Relaxed structures: LuCoH3

One point defect at a time was put into LuCoH3: H vacancy (4-fold site); Co vacancy. The perfect cell has 30 atoms. Its lattice was held, and the atoms relaxed.

LuCoH3 (Cmcm), relaxed in PBEsol:
{"group": "Cmcm", "cell": {"a": 3.531, "b": 10.672, "c": 4.386}, "sites": [["Co", "4c", 0, 0.4193, 0.75], ["H", "4c", 0, 0.0788, 0.25], ["H", "8f", 0, 0.3146, 0.5046], ["Lu", "4c", 0, 0.1292, 0.75]]}

LuCoH3 (Cmcm), relaxed in r2SCAN+rVV10:
{"group": "Cmcm", "cell": {"a": 3.536, "b": 10.734, "c": 4.403}, "sites": [["Co", "4c", 0, 0.4189, 0.75], ["H", "4c", 0, 0.079, 0.25], ["H", "8f", 0, 0.3151, 0.5071], ["Lu", "4c", 0, 0.1282, 0.75]]}
